Relaxed surfaces of MgRe2Sr2NaO9 (P4/mmm)

Miller indices refer to the conventional cell with roughly a = 3.9 Å, c = 12.0 Å. A slab's termination, or an adsorbate's site, needn't be the most stable one. Unless it was free, the lattice is the bulk crystal's, which may come from another functional.

A (102) slab (4 Mg, 4 Na, 36 O, 8 Re and 8 Sr atoms), relaxed in r2SCAN with the first 23 atoms held:
60
Lattice="3.8771 0 0 0 14.3613 0 0 0 27.8414" pbc="T T F"
O 0 12.087 11.578
Na 1.939 1.947 11.983
O 0 9.128 11.983
O 0 6.169 12.388
Re 0 13.641 12.575
O 1.939 13.672 12.595
Sr 1.939 10.502 12.865
O 0 3.537 13.003
O 0 0.9 13.615
Mg 0 8.081 13.615
O 1.939 8.081 13.615
O 0 12.626 14.227
Sr 1.939 5.66 14.365
O 1.939 2.49 14.634
Re 0 2.521 14.654
O 0 9.993 14.841
O 0 7.034 15.246
Na 1.939 14.215 15.246
O 0 4.075 15.651
Re 0 11.547 15.838
O 1.939 11.579 15.858
Sr 1.939 8.409 16.128
O 0 1.443 16.266
O 0 8.207 7.227
Sr 1.939 9.833 7.803
O 0 2.548 7.935
Re 0 6.846 8.351
O 1.939 6.804 8.393
O 0 14.151 8.433
O 0 11.215 8.495
Na 1.939 3.919 8.58
Re 0 1.378 9.247
O 1.939 1.365 9.35
Sr 1.939 12.735 9.385
O 0 5.58 9.719
O 1.939 10.069 10.194
Mg 0 10.339 10.363
O 0 2.958 10.451
O 0 0.363 10.992
Sr 1.939 7.708 11.169
Re 0 4.563 11.443
O 1.939 4.578 11.423
Mg 0 5.799 16.859
O 0 13.123 16.886
O 1.939 6.13 17.045
O 0 10.243 17.368
Sr 1.939 3.328 17.72
O 1.939 0.416 17.876
Re 0 0.381 17.979
O 0 4.833 18.62
O 0 2.017 18.835
O 1.939 9.768 19.122
Re 0 9.767 19.163
O 0 7.991 19.419
O 0 13.749 19.444
Sr 1.939 6.117 19.495
Na 1.939 12.542 19.97
Mg 0 3.544 20.176
O 0 10.976 20.411
O 1.939 3.859 20.453

A (203) slab (6 Mg, 6 Na, 54 O, 12 Re and 12 Sr atoms), relaxed in r2SCAN with the first 36 atoms held:
90
Lattice="3.8771 0 0 0 26.8284 0 0 0 25.7697" pbc="T T F"
Sr 1.939 25.779 11.028
O 0 21.419 11.082
O 0 3.766 11.194
Na 1.939 17.18 11.194
O 0 12.94 11.305
Sr 1.939 8.581 11.359
Re 0 5.501 12.029
O 1.939 5.467 12.012
O 0 18.881 12.012
O 0 1.223 12.122
O 0 10.052 12.067
Re 0 14.604 12.106
O 1.939 14.638 12.122
Mg 0 23.467 12.067
O 1.939 23.467 12.067
O 0 7.165 12.829
Sr 1.939 11.524 12.775
Na 1.939 2.925 12.941
O 0 16.339 12.941
Sr 1.939 21.155 13.106
O 0 25.514 13.052
O 0 4.627 13.759
Mg 0 9.212 13.814
O 1.939 9.212 13.814
O 1.939 18.041 13.759
Re 0 18.075 13.776
O 0 22.626 13.814
Re 0 0.349 13.853
O 1.939 0.383 13.869
O 0 13.797 13.869
Sr 1.939 24.098 14.522
O 0 19.738 14.576
O 0 2.085 14.688
Na 1.939 15.499 14.688
O 0 11.259 14.799
Sr 1.939 6.9 14.853
O 0 5.477 7.418
O 0 14.85 7.539
Sr 1.939 10.188 7.822
O 0 8.588 7.968
Na 1.939 3.951 8.131
Na 1.939 19.04 8.068
O 0 11.818 8.295
O 1.939 25.002 8.315
Re 0 6.827 8.505
O 1.939 6.857 8.551
O 1.939 16.272 8.643
O 0 20.477 8.567
Mg 0 25.365 8.557
O 0 2.797 8.732
Re 0 16.194 8.697
Sr 1.939 13.338 8.831
O 0 17.992 9.393
Sr 1.939 22.866 9.572
O 0 0.261 9.698
O 1.939 10.742 10.096
O 0 24.256 10.217
Re 0 1.996 10.31
O 0 6.678 10.348
Mg 0 11.123 10.305
O 1.939 19.729 10.298
Re 0 19.781 10.26
O 1.939 1.994 10.412
O 0 15.554 10.437
O 1.939 3.855 15.483
Re 0 3.862 15.596
O 1.939 12.917 15.571
Mg 0 21.591 15.552
O 0 8.424 15.668
Re 0 12.845 15.674
O 0 17.492 15.702
O 1.939 21.831 15.73
O 0 26.305 15.663
O 0 5.576 16.212
Sr 1.939 9.806 16.345
O 0 14.7 16.399
Na 1.939 1.483 16.493
Sr 1.939 19.302 16.507
O 0 2.938 17.086
O 1.939 16.368 17.074
Re 0 25.156 17.129
O 1.939 25.188 17.099
Re 0 16.352 17.168
Mg 0 7.311 17.34
O 0 12.14 17.259
O 1.939 7.661 17.54
O 0 20.669 17.454
Sr 1.939 22.199 18.095
O 0 23.849 18.34
O 0 16.99 18.751

A (101) slab (3 Mg, 3 Na, 27 O, 6 Re and 6 Sr atoms), relaxed in r2SCAN with the first 15 atoms held:
45
Lattice="3.8771 0 0 0 12.6945 0 0 0 25.8988" pbc="T T F"
O 0 5.777 11.392
O 0 12.49 11.509
Re 0 1.553 12.073
O 1.939 1.589 12.084
Sr 1.939 8.179 12.162
O 0 3.387 12.661
O 0 9.734 12.661
Re 0 5.221 13.249
O 1.939 5.185 13.238
Sr 1.939 11.289 13.16
O 0 6.979 13.813
O 0 0.997 13.93
Na 1.939 2.795 14.507
Mg 0 9.142 14.507
O 1.939 9.142 14.507
O 0 2.077 7.089
O 0 7.324 7.929
Sr 1.939 9.326 8.538
Re 0 2.948 8.555
O 1.939 2.984 8.647
O 0 10.975 8.743
O 0 4.73 8.954
Sr 1.939 12.507 9.49
Re 0 6.634 9.55
O 1.939 6.6 9.636
O 0 1.933 10.102
O 0 8.301 10.34
O 1.939 10.435 10.724
Mg 0 10.389 10.796
Na 1.939 4.318 10.855
O 0 4.499 15.029
O 0 11.268 15.171
O 1.939 0.374 15.733
Re 0 0.332 15.776
Sr 1.939 7.022 15.878
O 0 2.236 16.417
O 0 8.5 16.451
O 1.939 4.048 16.932
Re 0 4.137 16.854
Sr 1.939 10.116 16.856
O 0 12.526 17.539
O 0 5.706 17.721
Na 1.939 1.417 17.826
Mg 0 7.773 18.312
O 1.939 8.161 18.447

A (001) slab (2 Mg, 2 Na, 18 O, 4 Re and 4 Sr atoms), relaxed in r2SCAN with the first 10 atoms held:
30
Lattice="5.483 0 0 0 5.483 0 0 0 25.5996" pbc="T T F"
Mg 0 0 11.856
O 1.371 1.371 11.856
O 4.112 1.371 11.856
Mg 2.742 2.742 11.856
O 1.371 4.112 11.856
O 4.112 4.112 11.856
Sr 2.742 0 13.489
Sr 0 2.742 13.489
O 0 0 14.128
O 2.742 2.742 14.128
O 1.371 1.371 7.649
O 4.113 1.373 7.65
O 1.37 4.113 7.649
O 4.112 4.114 7.65
Re 0 0.001 7.748
Re 2.741 2.743 7.748
O 0 0.002 9.604
O 2.741 2.743 9.604
Sr 2.742 0.001 10.202
Sr 0 2.743 10.202
O 3.848 1.003 15.862
Re 2.746 2.51 15.935
O 4.377 3.745 15.862
Re 5.478 5.251 15.935
O 1.179 1.475 15.968
O 1.562 4.216 15.968
Na 5.375 2.465 17.636
Na 2.85 5.207 17.636
O 5.334 0.046 17.717
O 2.89 2.788 17.717
